Relaxed structures from a DFT study of interstitial O at the coincidence interface of tetragonal WSi2(110) with Ta-terminated WC-type TaN(0001)

They can include metastable forms and reference structures, such as a clean host or a free molecule. Learned potentials proposed many of the starting structures, and made any amorphous part.

A slab (N27OSi48Ta36W24), relaxed in r2SCAN with the first 30 atoms held:
136
Lattice="9.0291 0 0 4.4596 7.8509 0 0 0 35.37" pbc="T T F"
N 3.087 0.066 13.647
N 4.555 2.67 13.633
N 7.56 2.696 13.634
N 5.983 5.327 13.565
N 9.033 5.284 13.633
N 0.057 0.073 13.676
N 6.062 0.069 13.683
N 1.55 2.692 13.656
N 3.017 5.288 13.671
Ta 4.52 4.399 15.024
Ta 7.423 4.5 14.988
Ta 6.052 7.072 15.049
Ta 6.108 1.781 15.085
Ta 9.1 1.89 15.107
Ta 10.508 4.349 15.133
Ta 9.045 6.99 15.101
Ta 3.102 1.817 15.178
Ta 12.052 7.009 15.187
Si 5.632 5.585 17.247
Si 7.836 1.638 17.416
Si 10.167 2.918 17.395
Si 5.564 3.06 17.352
Si 10.132 5.704 17.4
Si 7.736 6.951 17.38
W 1.064 0.369 17.514
W 5.571 0.404 17.495
W 7.966 4.25 17.503
W 3.317 4.338 17.486
Si 3.318 1.665 17.698
Si 12.384 6.914 17.69
O 1.542 2.689 5.361
Ta 3.032 1.823 6.481
Ta 6.059 1.815 6.508
Ta 9.078 1.82 6.485
Ta 4.561 4.447 6.517
Ta 7.52 4.447 6.514
Ta 10.555 4.414 6.482
Ta 6.022 7.021 6.517
Ta 9.033 7.049 6.509
Ta 12.042 7.048 6.512
N 3.068 0.073 7.968
N 6.069 0.068 7.972
N 9.068 0.073 7.971
N 1.536 2.686 7.98
N 4.547 2.676 7.967
N 7.555 2.675 7.967
N 6.032 5.304 7.966
N 9.05 5.309 7.967
N 12.042 5.31 7.97
Ta 3.05 1.81 9.363
Ta 6.055 1.81 9.36
Ta 9.062 1.811 9.364
Ta 4.526 4.428 9.353
Ta 7.547 4.428 9.35
Ta 10.552 4.434 9.363
Ta 9.031 7.048 9.361
Ta 12.036 7.048 9.368
Ta 6.018 7.053 9.356
N 0.042 0.07 10.807
N 3.062 0.075 10.801
N 6.072 0.065 10.81
N 1.539 2.682 10.81
N 4.54 2.678 10.798
N 7.558 2.68 10.795
N 3.014 5.308 10.805
N 6.028 5.305 10.78
N 9.046 5.302 10.796
Ta 3.053 1.81 12.244
Ta 6.063 1.811 12.227
Ta 9.066 1.811 12.241
Ta 4.524 4.433 12.204
Ta 7.535 4.431 12.198
Ta 10.55 4.431 12.241
Ta 9.033 7.042 12.232
Ta 6.014 7.054 12.212
Ta 12.038 7.049 12.256
Si 6.732 1.043 19.737
W 4.484 2.361 19.749
Si 2.208 3.661 19.737
Si 6.737 3.659 19.701
Si 4.467 4.964 19.725
Si 8.975 4.959 19.728
W 6.712 6.265 19.737
Si 8.946 7.579 19.741
Si 2.203 1.024 19.799
W 8.993 2.335 19.753
W 11.207 6.271 19.762
Si 4.456 7.583 19.799
W 1.103 0.38 22.029
W 5.614 0.386 22.014
Si 3.362 1.701 22.027
Si 7.87 1.701 22.014
Si 5.6 3.002 22.03
Si 10.104 3 22.017
W 3.335 4.312 22.01
W 7.848 4.309 22.009
Si 5.593 5.617 22.017
Si 10.096 5.619 22.036
Si 7.82 6.916 22.011
Si 12.332 6.921 22.032
Si 2.224 1.036 24.301
Si 6.737 1.036 24.294
W 4.475 2.348 24.278
W 8.989 2.347 24.277
Si 2.213 3.658 24.295
Si 6.729 3.658 24.295
Si 4.453 4.962 24.293
Si 8.965 4.96 24.296
W 6.705 6.272 24.277
W 11.218 6.272 24.281
Si 4.441 7.582 24.303
Si 8.956 7.583 24.294
W 1.102 0.385 26.532
W 5.617 0.385 26.53
W 3.332 4.31 26.53
W 7.846 4.31 26.531
Si 3.359 1.698 26.585
Si 7.873 1.698 26.583
Si 5.591 2.997 26.583
Si 10.105 2.997 26.583
Si 5.589 5.623 26.583
Si 10.102 5.623 26.584
Si 7.82 6.922 26.584
Si 12.335 6.922 26.585
W 4.475 2.347 28.712
W 8.989 2.348 28.712
W 6.704 6.273 28.712
W 11.218 6.272 28.712
Si 2.189 1.018 28.871
Si 6.704 1.017 28.869
Si 2.245 3.677 28.868
Si 6.759 3.677 28.87
Si 4.419 4.943 28.869
Si 8.934 4.943 28.871
Si 4.474 7.603 28.871
Si 8.989 7.603 28.869

A slab (N27OSi48Ta36W24), relaxed in r2SCAN with the first 30 atoms held:
136
Lattice="9.0291 0 0 4.4596 7.8509 0 0 0 35.37" pbc="T T F"
N 3.087 0.066 13.647
N 4.555 2.67 13.633
N 7.56 2.696 13.634
N 5.983 5.327 13.565
N 9.033 5.284 13.633
N 0.057 0.073 13.676
N 6.062 0.069 13.683
N 1.55 2.692 13.656
N 3.017 5.288 13.671
Ta 4.52 4.399 15.024
Ta 7.423 4.5 14.988
Ta 6.052 7.072 15.049
Ta 6.108 1.781 15.085
Ta 9.1 1.89 15.107
Ta 10.508 4.349 15.133
Ta 9.045 6.99 15.101
Ta 3.102 1.817 15.178
Ta 12.052 7.009 15.187
Si 5.632 5.585 17.247
Si 7.836 1.638 17.416
Si 10.167 2.918 17.395
Si 5.564 3.06 17.352
Si 10.132 5.704 17.4
Si 7.736 6.951 17.38
W 1.064 0.369 17.514
W 5.571 0.404 17.495
W 7.966 4.25 17.503
W 3.317 4.338 17.486
Si 3.318 1.665 17.698
Si 12.384 6.914 17.69
O 4.305 0.796 5.562
Ta 9.075 1.814 6.507
Ta 6.135 1.858 6.456
Ta 3.011 1.986 6.475
Ta 7.548 4.438 6.5
Ta 4.551 4.488 6.533
Ta 10.588 4.451 6.517
Ta 9.163 6.933 6.474
Ta 5.975 7.023 6.509
Ta 12.097 7.038 6.54
N 6.087 0.049 7.966
N 0.052 0.071 7.987
N 3.034 0.055 7.971
N 4.537 2.709 7.962
N 7.546 2.679 7.95
N 10.556 2.69 7.98
N 3.027 5.309 7.991
N 6.035 5.309 7.977
N 9.042 5.294 7.975
Ta 6.052 1.81 9.343
Ta 9.024 7.049 9.348
Ta 3.045 1.808 9.35
Ta 9.065 1.814 9.366
Ta 4.532 4.432 9.367
Ta 7.543 4.429 9.352
Ta 10.549 4.428 9.373
Ta 12.04 7.048 9.383
Ta 6.026 7.053 9.359
N 0.044 0.072 10.811
N 3.064 0.075 10.791
N 6.069 0.069 10.8
N 1.54 2.681 10.809
N 4.543 2.675 10.791
N 7.554 2.68 10.787
N 3.015 5.309 10.811
N 6.031 5.306 10.784
N 9.044 5.304 10.794
Ta 3.053 1.81 12.242
Ta 6.062 1.812 12.223
Ta 9.066 1.811 12.242
Ta 4.525 4.432 12.208
Ta 7.535 4.431 12.199
Ta 10.55 4.431 12.245
Ta 9.033 7.042 12.229
Ta 6.014 7.054 12.215
Ta 12.038 7.049 12.26
Si 6.732 1.042 19.737
W 4.485 2.361 19.749
Si 2.208 3.661 19.737
Si 6.738 3.659 19.701
Si 4.467 4.964 19.725
Si 8.975 4.958 19.728
W 6.712 6.264 19.737
Si 8.947 7.578 19.741
Si 2.203 1.024 19.799
W 8.993 2.334 19.753
W 11.207 6.27 19.761
Si 4.456 7.583 19.799
W 1.104 0.38 22.029
W 5.614 0.385 22.013
Si 3.363 1.7 22.027
Si 7.871 1.7 22.014
Si 5.601 3.001 22.03
Si 10.104 2.999 22.017
W 3.336 4.311 22.01
W 7.848 4.309 22.009
Si 5.593 5.616 22.017
Si 10.097 5.618 22.036
Si 7.821 6.915 22.011
Si 12.332 6.92 22.032
Si 2.225 1.035 24.301
Si 6.738 1.035 24.294
W 4.476 2.347 24.278
W 8.99 2.346 24.276
Si 2.214 3.657 24.295
Si 6.73 3.657 24.295
Si 4.454 4.961 24.294
Si 8.965 4.959 24.296
W 6.706 6.271 24.277
W 11.219 6.27 24.281
Si 4.442 7.581 24.303
Si 8.957 7.582 24.294
W 1.103 0.383 26.532
W 5.618 0.383 26.53
W 3.333 4.308 26.53
W 7.848 4.308 26.531
Si 3.36 1.697 26.585
Si 7.874 1.696 26.583
Si 5.592 2.996 26.583
Si 10.106 2.996 26.583
Si 5.59 5.621 26.583
Si 10.103 5.621 26.584
Si 7.821 6.92 26.584
Si 12.336 6.921 26.585
W 4.476 2.346 28.712
W 8.99 2.346 28.712
W 6.705 6.271 28.713
W 11.22 6.271 28.712
Si 2.191 1.016 28.871
Si 6.705 1.016 28.869
Si 2.246 3.676 28.869
Si 6.761 3.676 28.87
Si 4.42 4.941 28.869
Si 8.935 4.941 28.871
Si 4.476 7.601 28.871
Si 8.991 7.601 28.869

A slab (N27OSi48Ta36W24), relaxed in r2SCAN with the first 30 atoms held:
136
Lattice="9.0291 0 0 4.4596 7.8509 0 0 0 35.37" pbc="T T F"
N 3.087 0.066 13.647
N 4.555 2.67 13.633
N 7.56 2.696 13.634
N 5.983 5.327 13.565
N 9.033 5.284 13.633
N 0.057 0.073 13.676
N 6.062 0.069 13.683
N 1.55 2.692 13.656
N 3.017 5.288 13.671
Ta 4.52 4.399 15.024
Ta 7.423 4.5 14.988
Ta 6.052 7.072 15.049
Ta 6.108 1.781 15.085
Ta 9.1 1.89 15.107
Ta 10.508 4.349 15.133
Ta 9.045 6.99 15.101
Ta 3.102 1.817 15.178
Ta 12.052 7.009 15.187
Si 5.632 5.585 17.247
Si 7.836 1.638 17.416
Si 10.167 2.918 17.395
Si 5.564 3.06 17.352
Si 10.132 5.704 17.4
Si 7.736 6.951 17.38
W 1.064 0.369 17.514
W 5.571 0.404 17.495
W 7.966 4.25 17.503
W 3.317 4.338 17.486
Si 3.318 1.665 17.698
Si 12.384 6.914 17.69
Ta 3.048 1.815 6.507
Ta 6.058 1.813 6.505
Ta 9.068 1.814 6.508
Ta 4.533 4.432 6.502
Ta 7.545 4.431 6.5
Ta 10.555 4.432 6.508
Ta 9.032 7.049 6.506
Ta 12.04 7.049 6.509
Ta 6.021 7.05 6.503
N 0.047 0.07 7.974
N 3.06 0.07 7.971
N 6.07 0.068 7.974
N 1.536 2.686 7.975
N 4.545 2.684 7.97
N 7.556 2.684 7.97
N 3.02 5.305 7.973
N 6.031 5.304 7.964
N 9.044 5.304 7.97
Ta 7.542 4.43 9.348
Ta 3.046 1.812 9.363
Ta 6.055 1.812 9.359
Ta 9.066 1.813 9.363
Ta 4.53 4.43 9.351
Ta 10.552 4.43 9.363
Ta 6.019 7.049 9.354
Ta 9.03 7.048 9.361
Ta 12.037 7.048 9.368
N 0.042 0.069 10.807
N 3.061 0.074 10.802
N 6.072 0.065 10.808
N 1.539 2.682 10.812
N 4.541 2.679 10.798
N 7.556 2.681 10.795
N 3.016 5.309 10.805
N 6.028 5.305 10.781
N 9.045 5.303 10.796
Ta 3.053 1.81 12.245
Ta 6.063 1.812 12.227
Ta 9.066 1.811 12.241
Ta 4.524 4.433 12.204
Ta 7.535 4.431 12.198
Ta 10.55 4.431 12.242
Ta 9.032 7.042 12.232
Ta 6.014 7.054 12.212
Ta 12.038 7.048 12.255
Si 6.732 1.044 19.737
W 4.484 2.362 19.75
Si 2.208 3.662 19.737
Si 6.737 3.66 19.701
Si 4.467 4.965 19.724
Si 8.975 4.96 19.728
W 6.712 6.265 19.736
Si 8.946 7.58 19.74
Si 2.203 1.025 19.799
W 8.993 2.337 19.754
W 11.207 6.272 19.762
Si 4.456 7.584 19.8
W 1.103 0.383 22.028
W 5.615 0.388 22.014
Si 3.361 1.702 22.029
Si 7.871 1.702 22.015
Si 5.599 3.002 22.027
Si 10.103 3.001 22.018
W 3.335 4.313 22.011
W 7.848 4.311 22.011
Si 5.592 5.619 22.014
Si 10.098 5.621 22.034
Si 7.82 6.918 22.008
Si 12.333 6.924 22.034
Si 2.219 1.036 24.309
Si 6.738 1.04 24.297
W 4.472 2.347 24.279
W 8.993 2.344 24.281
Si 2.211 3.66 24.297
Si 6.724 3.66 24.288
Si 4.452 4.964 24.288
Si 8.968 4.966 24.289
W 6.701 6.281 24.273
W 11.223 6.275 24.282
Si 4.446 7.588 24.311
Si 8.957 7.586 24.289
W 5.62 0.387 26.529
W 3.331 4.309 26.529
W 7.84 4.324 26.498
W 1.094 0.402 26.583
Si 3.348 1.701 26.582
Si 7.862 1.712 26.587
Si 5.585 2.997 26.582
Si 10.1 3.015 26.587
Si 5.58 5.623 26.568
Si 10.107 5.629 26.583
Si 7.827 6.931 26.569
Si 12.34 6.934 26.583
W 4.439 2.313 28.719
W 8.963 2.395 28.731
W 6.758 6.183 28.68
W 11.269 6.288 28.719
Si 6.757 3.635 28.817
Si 8.974 4.926 28.817
Si 6.692 1.044 28.859
Si 2.231 3.703 28.859
Si 4.441 4.889 28.875
Si 9.029 7.559 28.876
Si 2.301 0.871 28.983
Si 4.549 7.436 28.983
O 0.766 0.965 29.997

A slab (N27OSi48Ta36W24), relaxed in r2SCAN with the first 30 atoms held:
136
Lattice="9.0291 0 0 4.4596 7.8509 0 0 0 35.37" pbc="T T F"
N 3.087 0.066 13.647
N 4.555 2.67 13.633
N 7.56 2.696 13.634
N 5.983 5.327 13.565
N 9.033 5.284 13.633
N 0.057 0.073 13.676
N 6.062 0.069 13.683
N 1.55 2.692 13.656
N 3.017 5.288 13.671
Ta 4.52 4.399 15.024
Ta 7.423 4.5 14.988
Ta 6.052 7.072 15.049
Ta 6.108 1.781 15.085
Ta 9.1 1.89 15.107
Ta 10.508 4.349 15.133
Ta 9.045 6.99 15.101
Ta 3.102 1.817 15.178
Ta 12.052 7.009 15.187
Si 5.632 5.585 17.247
Si 7.836 1.638 17.416
Si 10.167 2.918 17.395
Si 5.564 3.06 17.352
Si 10.132 5.704 17.4
Si 7.736 6.951 17.38
W 1.064 0.369 17.514
W 5.571 0.404 17.495
W 7.966 4.25 17.503
W 3.317 4.338 17.486
Si 3.318 1.665 17.698
Si 12.384 6.914 17.69
Ta 3.048 1.815 6.507
Ta 6.058 1.813 6.505
Ta 9.068 1.814 6.508
Ta 4.533 4.432 6.502
Ta 7.545 4.431 6.5
Ta 10.555 4.432 6.508
Ta 9.032 7.049 6.506
Ta 12.04 7.049 6.509
Ta 6.021 7.05 6.503
N 0.047 0.07 7.974
N 3.06 0.07 7.971
N 6.07 0.068 7.974
N 1.536 2.686 7.975
N 4.545 2.684 7.97
N 7.556 2.684 7.97
N 3.02 5.305 7.973
N 6.031 5.304 7.964
N 9.044 5.304 7.97
Ta 7.542 4.43 9.348
Ta 3.046 1.812 9.363
Ta 6.055 1.812 9.359
Ta 9.066 1.813 9.363
Ta 4.53 4.43 9.351
Ta 10.552 4.43 9.363
Ta 6.019 7.049 9.354
Ta 9.03 7.048 9.361
Ta 12.037 7.048 9.368
N 0.042 0.069 10.807
N 3.061 0.074 10.802
N 6.072 0.065 10.808
N 1.539 2.682 10.812
N 4.541 2.679 10.798
N 7.556 2.681 10.795
N 3.016 5.309 10.805
N 6.028 5.305 10.781
N 9.045 5.303 10.796
Ta 3.053 1.81 12.245
Ta 6.063 1.812 12.227
Ta 9.066 1.811 12.241
Ta 4.524 4.433 12.204
Ta 7.535 4.431 12.198
Ta 10.55 4.431 12.241
Ta 9.032 7.042 12.232
Ta 6.014 7.054 12.212
Ta 12.038 7.048 12.255
Si 6.731 1.041 19.737
Si 2.208 3.66 19.736
Si 6.737 3.658 19.701
Si 4.467 4.963 19.725
Si 8.975 4.957 19.728
W 6.712 6.264 19.738
Si 8.947 7.577 19.741
Si 2.203 1.022 19.798
W 8.993 2.333 19.754
W 4.484 2.36 19.75
W 11.207 6.269 19.762
Si 4.456 7.582 19.799
W 1.104 0.379 22.029
W 5.614 0.383 22.015
Si 3.364 1.699 22.028
Si 7.869 1.698 22.013
Si 5.599 2.997 22.032
Si 10.104 2.997 22.014
W 3.336 4.309 22.014
W 7.847 4.306 22.009
Si 5.594 5.615 22.016
Si 10.097 5.617 22.035
Si 7.821 6.914 22.011
Si 12.331 6.917 22.03
Si 2.229 1.036 24.301
Si 6.73 1.027 24.303
W 4.478 2.341 24.288
W 8.987 2.345 24.273
Si 2.215 3.654 24.295
Si 6.728 3.656 24.291
Si 4.452 4.956 24.294
Si 8.965 4.959 24.29
W 6.71 6.269 24.279
W 11.217 6.267 24.286
Si 4.44 7.577 24.29
Si 8.961 7.582 24.298
W 1.098 0.384 26.504
Si 7.874 1.698 26.546
W 3.337 4.293 26.543
W 7.848 4.31 26.526
W 5.612 0.397 26.568
Si 3.369 1.69 26.614
Si 5.592 2.999 26.587
Si 10.1 2.999 26.569
Si 5.593 5.627 26.568
Si 10.094 5.626 26.588
Si 7.828 6.931 26.591
Si 12.335 6.911 26.574
W 8.958 2.325 28.689
W 11.232 6.233 28.715
W 6.718 6.299 28.702
Si 6.886 0.885 28.774
Si 2.082 0.999 28.815
W 4.477 2.345 28.822
Si 6.721 3.73 28.805
Si 2.235 3.661 28.864
Si 4.437 4.919 28.875
Si 8.939 4.893 28.899
Si 4.476 7.547 28.86
Si 9.017 7.385 29.139
O 4.512 0.915 30.148

A slab (N27OSi48Ta36W24), relaxed in r2SCAN with the first 30 atoms held:
136
Lattice="9.0291 0 0 4.4596 7.8509 0 0 0 35.37" pbc="T T F"
N 3.087 0.066 13.647
N 4.555 2.67 13.633
N 7.56 2.696 13.634
N 5.983 5.327 13.565
N 9.033 5.284 13.633
N 0.057 0.073 13.676
N 6.062 0.069 13.683
N 1.55 2.692 13.656
N 3.017 5.288 13.671
Ta 4.52 4.399 15.024
Ta 7.423 4.5 14.988
Ta 6.052 7.072 15.049
Ta 6.108 1.781 15.085
Ta 9.1 1.89 15.107
Ta 10.508 4.349 15.133
Ta 9.045 6.99 15.101
Ta 3.102 1.817 15.178
Ta 12.052 7.009 15.187
Si 5.632 5.585 17.247
Si 7.836 1.638 17.416
Si 10.167 2.918 17.395
Si 5.564 3.06 17.352
Si 10.132 5.704 17.4
Si 7.736 6.951 17.38
W 1.064 0.369 17.514
W 5.571 0.404 17.495
W 7.966 4.25 17.503
W 3.317 4.338 17.486
Si 3.318 1.665 17.698
Si 12.384 6.914 17.69
Ta 3.048 1.815 6.507
Ta 6.058 1.813 6.505
Ta 9.068 1.814 6.508
Ta 4.533 4.432 6.502
Ta 7.545 4.431 6.5
Ta 10.555 4.432 6.508
Ta 9.032 7.049 6.506
Ta 12.04 7.049 6.509
Ta 6.021 7.05 6.503
N 0.047 0.07 7.974
N 3.06 0.07 7.971
N 6.07 0.068 7.974
N 1.536 2.686 7.975
N 4.545 2.684 7.97
N 7.556 2.684 7.97
N 3.02 5.305 7.973
N 6.031 5.304 7.964
N 9.044 5.304 7.97
Ta 7.542 4.43 9.348
Ta 3.046 1.812 9.363
Ta 6.055 1.812 9.359
Ta 9.066 1.813 9.363
Ta 4.53 4.43 9.351
Ta 10.552 4.43 9.363
Ta 6.018 7.049 9.354
Ta 9.03 7.048 9.361
Ta 12.037 7.048 9.368
N 0.042 0.069 10.807
N 3.061 0.074 10.802
N 6.072 0.065 10.808
N 1.539 2.682 10.812
N 4.541 2.679 10.798
N 7.556 2.681 10.795
N 3.016 5.309 10.805
N 6.028 5.305 10.781
N 9.045 5.303 10.796
Ta 3.053 1.81 12.245
Ta 6.062 1.812 12.227
Ta 9.066 1.811 12.241
Ta 4.524 4.433 12.204
Ta 7.535 4.431 12.198
Ta 10.55 4.431 12.242
Ta 9.032 7.042 12.232
Ta 6.013 7.054 12.212
Ta 12.038 7.048 12.255
Si 6.732 1.044 19.737
W 4.485 2.361 19.748
Si 2.208 3.661 19.738
Si 6.737 3.659 19.7
Si 4.467 4.964 19.725
Si 8.976 4.959 19.727
W 6.712 6.265 19.737
Si 8.946 7.579 19.741
Si 2.203 1.024 19.799
W 8.994 2.336 19.754
W 11.207 6.271 19.762
Si 4.456 7.583 19.8
W 1.103 0.381 22.031
W 5.614 0.388 22.013
Si 3.361 1.701 22.028
Si 7.871 1.702 22.014
Si 5.599 3.002 22.028
Si 10.106 3 22.018
W 3.336 4.311 22.012
W 7.848 4.309 22.008
Si 5.59 5.617 22.015
Si 10.099 5.62 22.036
Si 7.819 6.916 22.008
Si 12.333 6.922 22.032
Si 2.223 1.035 24.314
Si 6.74 1.039 24.294
W 8.994 2.345 24.277
W 4.474 2.353 24.28
Si 2.218 3.662 24.303
Si 6.727 3.659 24.285
Si 4.449 4.966 24.304
Si 8.966 4.959 24.284
W 6.703 6.272 24.272
W 11.22 6.273 24.281
Si 4.441 7.583 24.311
Si 8.958 7.584 24.281
W 1.105 0.377 26.548
W 5.615 0.388 26.518
W 7.85 4.297 26.506
Si 10.084 5.615 26.549
Si 7.831 6.926 26.544
Si 3.368 1.71 26.582
Si 7.875 1.692 26.586
Si 5.6 3.013 26.578
Si 10.114 2.994 26.589
W 3.331 4.327 26.563
Si 5.583 5.629 26.599
Si 12.329 6.931 26.612
W 9.022 2.293 28.72
W 4.488 2.397 28.716
W 6.787 6.265 28.677
W 11.137 6.324 28.722
Si 8.982 4.944 28.807
Si 8.987 7.622 28.841
Si 2.289 1.064 28.852
Si 6.694 1.052 28.856
Si 6.831 3.645 28.881
Si 2.242 3.666 28.877
Si 4.636 4.894 28.989
Si 4.726 7.633 29.146
O 3.782 6.224 29.882
